Relaxed crystal structures

POF3 (Pnma), relaxed in r2SCAN+D4:
{"group": "Pnma", "cell": {"a": 8.777, "b": 8.193, "c": 4.329}, "sites": [["P", "4c", 0.1541, 0.25, 0.1786], ["O", "4c", 0.2957, 0.25, 0.0096], ["F", "4c", 0.5099, 0.25, 0.5185], ["F", "8d", 0.1265, 0.105, 0.3928]]}

P2O2F4 (P21/m), relaxed in r2SCAN+D4:
{"group": "P2_1/m", "cell": {"a": 6.915, "b": 8.003, "c": 4.65, "beta": 109.67}, "sites": [["P", "2e", 0.6231, 0.25, 0.9774], ["P", "2e", 0.072, 0.25, 0.112], ["O", "2e", 0.8452, 0.25, 0.896], ["O", "2e", 0.2249, 0.25, 0.9626], ["F", "4f", 0.5263, 0.1027, 0.7534], ["F", "4f", 0.086, 0.1019, 0.3283]]}

P2O2F4 (P21/m), relaxed in r2SCAN+rVV10:
{"group": "P2_1/m", "cell": {"a": 6.894, "b": 7.887, "c": 4.6, "beta": 110.03}, "sites": [["P", "2e", 0.6292, 0.25, 0.9836], ["P", "2e", 0.0797, 0.25, 0.1195], ["O", "2e", 0.8514, 0.25, 0.8999], ["O", "2e", 0.2328, 0.25, 0.9686], ["F", "4f", 0.531, 0.1006, 0.7562], ["F", "4f", 0.0943, 0.0996, 0.3383]]}

P2OSF4 (P21/m), relaxed in r2SCAN+D4:
{"group": "P2_1/m", "cell": {"a": 8.059, "b": 8.112, "c": 4.579, "beta": 106.9}, "sites": [["P", "2e", 0.6736, 0.25, 0.6753], ["P", "2e", 0.0453, 0.25, 0.0736], ["O", "2e", 0.8895, 0.25, 0.7748], ["S", "2e", 0.2684, 0.25, 1.0231], ["F", "4f", 0.6522, 0.1045, 0.4409], ["F", "4f", 0, 0.1054, 0.2579]]}

P2OSF4 (Cmc21), relaxed in r2SCAN+D4:
{"group": "Cmc2_1", "cell": {"a": 8.292, "b": 4.569, "c": 15.186}, "sites": [["P", "4a", 0, -0.1284, 0], ["P", "4a", 0, 0.9869, 0.1897], ["O", "4a", 0, 0.7801, 0.1067], ["S", "4a", 0, 0.8056, 0.3006], ["F", "8b", 0.1418, 0.6604, 0.9737], ["F", "8b", 0.1413, 0.1982, 0.1687]]}

P2O2Cl2F2 (P21/m), relaxed in r2SCAN+D4:
{"group": "P2_1/m", "cell": {"a": 7.065, "b": 10.164, "c": 4.438, "beta": 102.81}, "sites": [["P", "2e", 0.7856, 0.25, 0.1566], ["P", "2e", 0.2085, 0.25, 0.3481], ["O", "2e", 0.0152, 0.25, 0.0961], ["O", "2e", 0.3837, 0.25, 0.2306], ["Cl", "4f", 0.6874, 0.0939, -0.1247], ["F", "4f", 0.1865, 0.134, 0.5603]]}

P2O2Cl2F2 (P21/m), relaxed in r2SCAN+D4:
{"group": "P2_1/m", "cell": {"a": 6.93, "b": 9.624, "c": 4.824, "beta": 103.95}, "sites": [["P", "2e", 0.3851, 0.25, 0.6871], ["P", "2e", 0.818, 0.25, 0.8562], ["O", "2e", 0.6139, 0.25, 0.6249], ["O", "2e", 0.9909, 0.25, 0.7342], ["F", "4f", 0.3049, 0.1275, 0.4748], ["Cl", "4f", 0.802, 0.0862, 0.1037]]}

P2O2Cl2F2 (P-1), relaxed in r2SCAN+D4:
{"group": "P-1", "cell": {"a": 6.843, "b": 8.025, "c": 6.735, "alpha": 81.59, "beta": 110.93, "gamma": 118.41}, "sites": [["P", "2i", -0.0391, 0.3478, 0.8088], ["P", "2i", 0.3509, 0.2502, 0.8763], ["O", "2i", 0.1512, 0.3059, 0.7462], ["O", "2i", 0.5892, 0.393, 0.888], ["F", "2i", 0.0243, 0.5471, 0.7056], ["F", "2i", 0.7436, 0.2311, 0.6109], ["Cl", "2i", 0.3132, 0.1716, 0.1617], ["Cl", "2i", 0.2522, 0.0083, 0.7336]]}

HP2O2F3 (P-1), relaxed in r2SCAN+D4:
{"group": "P-1", "cell": {"a": 6.625, "b": 7.514, "c": 5.991, "alpha": 81.26, "beta": 111.15, "gamma": 122.56}, "sites": [["P", "2i", -0.1584, 0.2989, 0.7593], ["P", "2i", 0.418, 0.2678, 0.8586], ["O", "2i", 0.096, 0.3763, 0.9325], ["O", "2i", 0.6157, 0.19, 0.8528], ["F", "2i", -0.1867, 0.4662, 0.5908], ["F", "2i", 0.7674, 0.1335, 0.5758], ["H", "2i", 0.4714, 0.2501, 0.1101], ["F", "2i", 0.1667, 0.0396, 0.7866]]}

HP2O2F3 (P-1), relaxed in r2SCAN+D4:
{"group": "P-1", "cell": {"a": 6.685, "b": 7.249, "c": 5.146, "alpha": 103.94, "beta": 100.07, "gamma": 75.61}, "sites": [["P", "2i", 0.1542, 0.7643, 0.8782], ["P", "2i", 0.5857, 0.7459, 0.791], ["O", "2i", 0.4196, 0.7105, 0.9351], ["O", "2i", 0.7333, 0.8585, 0.9523], ["F", "2i", 0.4683, 0.8251, 0.5424], ["F", "2i", 0.6911, 0.5396, 0.6539], ["F", "2i", 0.1293, 0.5454, 0.835], ["H", "2i", 0.1361, 0.8158, 0.158]]}

HP2O2F3 (P-1), relaxed in r2SCAN+D4:
{"group": "P-1", "cell": {"a": 6.757, "b": 7.647, "c": 5.109, "alpha": 110.69, "beta": 98.64, "gamma": 74.34}, "sites": [["P", "2i", 0.1603, 0.7704, 0.9404], ["P", "2i", 0.5743, 0.7567, 0.8019], ["O", "2i", 0.4185, 0.7093, 0.9507], ["O", "2i", 0.7143, 0.8701, 0.9884], ["H", "2i", 0.4641, 0.822, 0.5886], ["F", "2i", 0.6919, 0.5514, 0.6333], ["F", "2i", 0.1368, 0.5616, 0.8925], ["F", "2i", 0.1487, 0.8473, 0.2685]]}

HP2O2F3 (P1), relaxed in r2SCAN+D4:
{"group": "P1", "cell": {"a": 4.653, "b": 5.895, "c": 5.06, "alpha": 68.77, "beta": 61.42, "gamma": 88.37}, "sites": [["P", "1a", 0, 0, 0], ["P", "1a", 0.1212, 0.4064, -0.1067], ["O", "1a", 0.2767, 0.8659, 0.9899], ["O", "1a", 0.8832, 0.9831, 0.7685], ["H", "1a", 0.6321, 0.9417, 0.8574], ["F", "1a", 0.6847, 0.8879, 0.3476], ["F", "1a", 0.4112, 0.3648, 0.9797], ["F", "1a", 0.8277, 0.3923, 0.2378]]}

HP2O2F3 (P21), relaxed in r2SCAN+D4:
{"group": "P2_1", "cell": {"a": 4.617, "b": 4.524, "c": 11.177, "beta": 98.97}, "sites": [["P", "2a", 0.1214, 0.25, 0.0776], ["P", "2a", 0.5892, 0.5743, 0.3452], ["O", "2a", -0.029, 0.0823, -0.0422], ["O", "2a", 0.4369, 0.2082, 0.1109], ["H", "2a", 0.9509, 0.179, 0.1652], ["F", "2a", -0.164, 0.6907, 0.2743], ["F", "2a", 0.711, 0.2494, 0.3652], ["F", "2a", 0.7274, 0.6936, 0.4745]]}

P2O2F4 (P-1), relaxed in r2SCAN+D4:
{"group": "P-1", "cell": {"a": 4.673, "b": 6.731, "c": 8.36, "alpha": 64.05, "beta": 83.78, "gamma": 81.25}, "sites": [["F", "2i", 0.734, 0.8595, 0.7528], ["P", "2i", 0.0669, 0.8845, 0.7226], ["P", "2i", 0.2047, 0.3045, 0.7181], ["O", "2i", 0.0284, 0.1051, 0.7724], ["O", "2i", 0.0393, 0.5215, 0.6704], ["F", "2i", 0.1608, 0.7069, 0.9122], ["F", "2i", 0.3996, 0.2332, 0.875], ["F", "2i", 0.4304, 0.286, 0.5759]]}

HP2O2F3 (P-1), relaxed in r2SCAN+D3:
{"group": "P-1", "cell": {"a": 4.691, "b": 6.706, "c": 7.561, "alpha": 72.7, "beta": 86.25, "gamma": 75.93}, "sites": [["H", "2i", 0.0679, 0.117, 0.0724], ["P", "2i", 0.2731, 0.9686, 0.1999], ["P", "2i", 0.401, 0.3665, 0.228], ["O", "2i", 0.4278, 0.1022, 0.2847], ["O", "2i", 0.4673, 0.7968, 0.1365], ["F", "2i", 0.0763, 0.8786, 0.3611], ["F", "2i", 0.2577, 0.6577, 0.7535], ["F", "2i", 0.3165, 0.3894, 0.4265]]}

HP2O2F3 (P-1), relaxed in r2SCAN+D4:
{"group": "P-1", "cell": {"a": 4.7, "b": 6.711, "c": 7.575, "alpha": 72.75, "beta": 86.19, "gamma": 76.04}, "sites": [["H", "2i", 0.069, 0.1159, 0.0732], ["P", "2i", 0.2738, 0.968, 0.2], ["P", "2i", 0.402, 0.3657, 0.2279], ["O", "2i", 0.4285, 0.1017, 0.2844], ["O", "2i", 0.4672, 0.7966, 0.1365], ["F", "2i", 0.0775, 0.8781, 0.3613], ["F", "2i", 0.2575, 0.658, 0.7542], ["F", "2i", 0.318, 0.3885, 0.4262]]}
